Relaxed structures: LuV4Cu3O12

In LuV4Cu3O12, every V atom was replaced by Cr, Mn or Ni. Each began in the structure of LuV4Cu3O12, and the atoms and the lattice relaxed within its symmetry.

LuCr4Cu3O12 (Im-3), spin-polarized, relaxed in PBEsol:
{"group": "Im-3", "cell": {"a": 7.185}, "sites": [["Cr", "8c", 0.25, 0.25, 0.25], ["Cu", "6b", 0, 0, 0.5], ["Lu", "2a", 0, 0, 0], ["O", "24g", 0, 0.2976, 0.1776]]}

LuMn4Cu3O12 (Im-3), spin-polarized, relaxed in r2SCAN:
{"group": "Im-3", "cell": {"a": 7.245}, "sites": [["Cu", "6b", 0, 0, 0.5], ["Lu", "2a", 0, 0, 0], ["Mn", "8c", 0.25, 0.25, 0.25], ["O", "24g", 0, 0.2972, 0.1765]]}

LuMn4Cu3O12 (Im-3), spin-polarized, relaxed in PBEsol (doubtful):
{"group": "Im-3", "cell": {"a": 7.154}, "sites": [["Cu", "6b", 0, 0, 0.5], ["Lu", "2a", 0, 0, 0], ["Mn", "8c", 0.25, 0.25, 0.25], ["O", "24g", 0, 0.297, 0.1765]]}

LuNi4Cu3O12 (Im-3), relaxed in PBEsol:
{"group": "Im-3", "cell": {"a": 7.113}, "sites": [["Cu", "6b", 0, 0, 0.5], ["Lu", "2a", 0, 0, 0], ["Ni", "8c", 0.25, 0.25, 0.25], ["O", "24g", 0, 0.301, 0.1715]]}

LuMn4Cu3O12 (Im-3), held on the lattice of LuV4Cu3O12, spin-polarized, relaxed in r2SCAN:
{"group": "Im-3", "cell": {"a": 7.275}, "sites": [["Cu", "6b", 0, 0, 0.5], ["Lu", "2a", 0, 0, 0], ["Mn", "8c", 0.25, 0.25, 0.25], ["O", "24g", 0, 0.2972, 0.1762]]}

LuMn4Cu3O12 (Im-3), held on the lattice of LuV4Cu3O12, spin-polarized, relaxed in PBEsol (doubtful):
{"group": "Im-3", "cell": {"a": 7.229}, "sites": [["Cu", "6b", 0, 0, 0.5], ["Lu", "2a", 0, 0, 0], ["Mn", "8c", 0.25, 0.25, 0.25], ["O", "24g", 0, 0.2967, 0.176]]}
